Relaxed surfaces of VSc2Te3 (P63/mcm)

Miller indices refer to the conventional cell with roughly a = 7.1 Å, c = 6.7 Å. A slab's termination, or an adsorbate's site, needn't be the most stable one. Unless it was free, the lattice is the bulk crystal's, which may come from another functional.

A (11-20) slab with H added as an adsorbate (1 H, 12 Sc, 18 Te and 6 V atoms), relaxed in RPBE with the first 21 atoms held:
37
Lattice="6.9123 0 0 0 12.3995 0 0 0 24.5906" pbc="T T F"
Te 1.728 0 6.215
Te 1.728 4.165 6.191
Te 1.728 8.234 6.191
Sc 0.136 2.113 7.598
Sc 3.32 2.114 7.598
V 0.276 6.2 7.593
V 3.181 6.2 7.593
Sc 0.136 10.286 7.598
Sc 3.32 10.286 7.598
Te 5.184 4.26 8.508
Te 5.184 8.14 8.508
Te 5.184 0 8.613
Te 1.728 6.2 9.934
Te 1.728 2.018 9.998
Te 1.728 10.381 9.998
V 0 0 11.045
V 3.456 0 11.045
Sc 0 4.151 11.045
Sc 3.456 4.151 11.045
Sc 0 8.248 11.045
Sc 3.456 8.248 11.045
Te 5.184 6.201 12.148
Te 5.184 10.38 12.087
Te 5.184 2.02 12.26
Te 1.728 12.395 13.402
Te 1.728 4.298 13.55
Te 1.728 8.15 13.585
V 3.74 6.205 14.487
V 6.63 6.205 14.487
Sc 3.597 10.306 14.489
Sc 6.771 10.305 14.489
Sc 0.039 2.134 14.744
Sc 3.417 2.134 14.744
H 1.728 2.02 15.816
Te 5.185 4.2 15.922
Te 5.185 8.242 15.879
Te 5.184 12.381 15.906

A (11-20) slab (12 Sc, 18 Te and 6 V atoms), relaxed in RPBE with the first 21 atoms held:
36
Lattice="6.9123 0 0 0 12.3995 0 0 0 24.5906" pbc="T T F"
Te 1.728 0 6.215
Te 1.728 4.165 6.191
Te 1.728 8.234 6.191
Sc 0.136 2.113 7.598
Sc 3.32 2.114 7.598
V 0.276 6.2 7.593
V 3.181 6.2 7.593
Sc 0.136 10.286 7.598
Sc 3.32 10.286 7.598
Te 5.184 4.26 8.508
Te 5.184 8.14 8.508
Te 5.184 0 8.613
Te 1.728 6.2 9.934
Te 1.728 2.018 9.998
Te 1.728 10.381 9.998
V 0 0 11.045
V 3.456 0 11.045
Sc 0 4.151 11.045
Sc 3.456 4.151 11.045
Sc 0 8.248 11.045
Sc 3.456 8.248 11.045
Te 5.184 2.013 12.075
Te 5.184 10.382 12.092
Te 5.184 6.198 12.156
Te 1.728 0.003 13.475
Te 1.728 4.273 13.576
Te 1.728 8.154 13.583
Sc 3.593 2.115 14.469
Sc 6.776 2.115 14.469
V 3.732 6.217 14.494
V 6.637 6.217 14.494
Sc 3.594 10.301 14.494
Sc 6.775 10.301 14.493
Te 5.184 0.017 15.867
Te 5.185 4.171 15.871
Te 5.185 8.25 15.896
